Relaxed point defects in TiNiSi (Pnma)

Each is one defect in a periodic cell, named by the atoms that it adds and removes. Nearby atoms may have rearranged, and its site needn't be the most stable one. Unless it was free, the lattice is the bulk crystal's, which may come from another functional.

One Ti vacancy (Ni16Si16Ti15), relaxed in r2SCAN:
47
Lattice="-6.1282 0 6.9667 -6.1282 0 -6.9667 6.1282 -7.2833 0" pbc="T T T"
Si -1.568 -4.604 -6.093
Ti -2.949 -2.733 -4.76
Si -4.78 -0.855 -4.403
Ni -0.886 -4.518 -3.9
Ni -7.015 -0.944 -3.9
Ni 0.884 -6.373 -3.056
Ni -5.254 -2.71 -3.079
Si -1.401 -6.373 -2.646
Si -7.561 -2.736 -2.635
Si -1.433 -2.727 -2.635
Ti -3.222 -0.905 -2.258
Ti -3.196 -4.575 -2.207
Ti -9.324 -0.888 -2.207
Ti -0.132 -4.554 -1.265
Ti -6.251 -4.52 -1.267
Ti -6.26 -0.908 -1.265
Si -4.474 -2.707 -0.852
Si 1.645 -6.373 -0.849
Si -4.509 -6.373 -0.743
Ni -2.205 -6.373 -0.426
Ni 3.948 -6.373 -0.408
Ni -8.317 -2.763 -0.424
Ni -2.188 -2.7 -0.424
Ni 2.223 -4.564 0.426
Ni -3.915 -4.519 0.408
Ni -10.043 -0.943 0.408
Ni -3.905 -0.899 0.426
Si -1.643 -4.543 0.833
Si -7.771 -0.919 0.833
Si -1.568 -0.858 0.873
Ti 0.133 -6.373 1.261
Ti 0.13 -2.751 1.251
Ti -5.999 -2.711 1.251
Ti -2.94 -6.373 2.199
Ti 3.201 -6.373 2.229
Ti -2.949 -2.729 2.206
Si -4.78 -4.608 2.563
Si 1.418 -4.559 2.651
Si -4.71 -0.904 2.651
Ni -0.878 -4.56 3.06
Ni -7.006 -0.903 3.06
Ni 0.862 -6.373 3.942
Ni -5.254 -2.752 3.887
Si -1.429 -6.373 4.34
Ti -3.222 -4.557 4.709
Ti -6.251 -0.943 5.7
Si -4.474 -2.756 6.115

One Ni vacancy (Ni15Si16Ti16), relaxed in r2SCAN:
47
Lattice="-6.1282 0 6.9667 -6.1282 0 -6.9667 6.1282 -7.2833 0" pbc="T T T"
Si -1.643 -4.54 -6.127
Ti 0.133 -6.373 -5.701
Ti -2.954 -2.695 -4.766
Si -4.74 -0.813 -4.271
Ni -0.896 -4.524 -3.917
Ni -7.025 -0.939 -3.917
Ni -5.263 -2.696 -3.058
Si -1.369 -6.373 -2.688
Si -7.558 -2.743 -2.652
Si -1.43 -2.72 -2.652
Ti -3.188 -4.559 -2.222
Ti -9.316 -0.903 -2.222
Ti -3.174 -0.924 -2.186
Ti -6.256 -4.557 -1.264
Ti -0.118 -4.569 -1.295
Ti -6.247 -0.893 -1.295
Si 1.652 -6.373 -0.856
Si -4.486 -6.373 -0.843
Si -4.494 -2.736 -0.836
Ni -2.2 -6.373 -0.438
Ni 3.938 -6.373 -0.411
Ni -8.323 -2.72 -0.43
Ni -2.195 -2.743 -0.43
Ni -3.918 -4.551 0.424
Ni 2.204 -4.545 0.431
Ni -10.046 -0.911 0.424
Ni -3.924 -0.917 0.431
Si -1.616 -4.558 0.83
Si -7.744 -0.904 0.83
Si -1.643 -0.923 0.839
Ti 0.153 -6.373 1.266
Ti -5.988 -2.758 1.281
Ti 0.14 -2.704 1.281
Ti -2.942 -6.373 2.204
Ti 3.201 -6.373 2.214
Ti -2.954 -2.768 2.201
Si 1.432 -4.539 2.648
Si -4.696 -0.924 2.648
Si -4.74 -4.65 2.696
Ni -0.854 -4.557 3.055
Ni -6.982 -0.906 3.055
Ni 0.864 -6.373 3.903
Ni -5.263 -2.767 3.909
Si -1.437 -6.373 4.321
Ti -3.174 -4.538 4.78
Ti -6.256 -0.905 5.703
Si -4.494 -2.727 6.13

One Si vacancy (Ni16Si15Ti16), relaxed in r2SCAN:
47
Lattice="-6.1282 0 6.9667 -6.1282 0 -6.9667 6.1282 -7.2833 0" pbc="T T T"
Si -1.646 -4.559 -6.139
Ti 0.128 -6.373 -5.719
Ti -2.936 -2.737 -4.753
Si -4.679 -0.895 -4.313
Ni -0.852 -4.539 -3.905
Ni -6.98 -0.924 -3.905
Ni 0.889 -6.373 -3.052
Ni -5.245 -2.718 -3.052
Si -7.527 -2.779 -2.667
Si -1.399 -2.683 -2.667
Si -1.42 -6.373 -2.64
Ti -3.179 -4.526 -2.222
Ti -9.308 -0.937 -2.222
Ti -3.182 -0.935 -2.161
Ti -6.322 -4.712 -1.338
Ti -0.136 -4.533 -1.261
Ti -6.264 -0.93 -1.261
Si -4.464 -6.373 -0.864
Si 1.634 -6.373 -0.853
Si -4.54 -2.767 -0.831
Ni -2.204 -6.373 -0.414
Ni 3.879 -6.373 -0.416
Ni -8.352 -2.737 -0.43
Ni -2.224 -2.725 -0.43
Ni -3.938 -4.567 0.429
Ni 2.181 -4.542 0.435
Ni -10.066 -0.896 0.429
Ni -3.948 -0.921 0.435
Si -1.65 -4.555 0.837
Si -7.778 -0.908 0.837
Si -1.646 -0.904 0.828
Ti 0.145 -6.373 1.273
Ti -6.017 -2.731 1.289
Ti 0.111 -2.732 1.289
Ti 3.184 -6.373 2.228
Ti -2.936 -2.725 2.213
Ti -2.838 -6.373 2.289
Si -4.679 -4.568 2.654
Si 1.41 -4.551 2.657
Si -4.718 -0.911 2.657
Ni -0.911 -4.689 3.079
Ni -7.039 -0.773 3.079
Ni 0.862 -6.373 3.91
Ni -5.245 -2.745 3.915
Ti -3.182 -4.527 4.806
Ti -6.322 -0.751 5.629
Si -4.54 -2.695 6.135
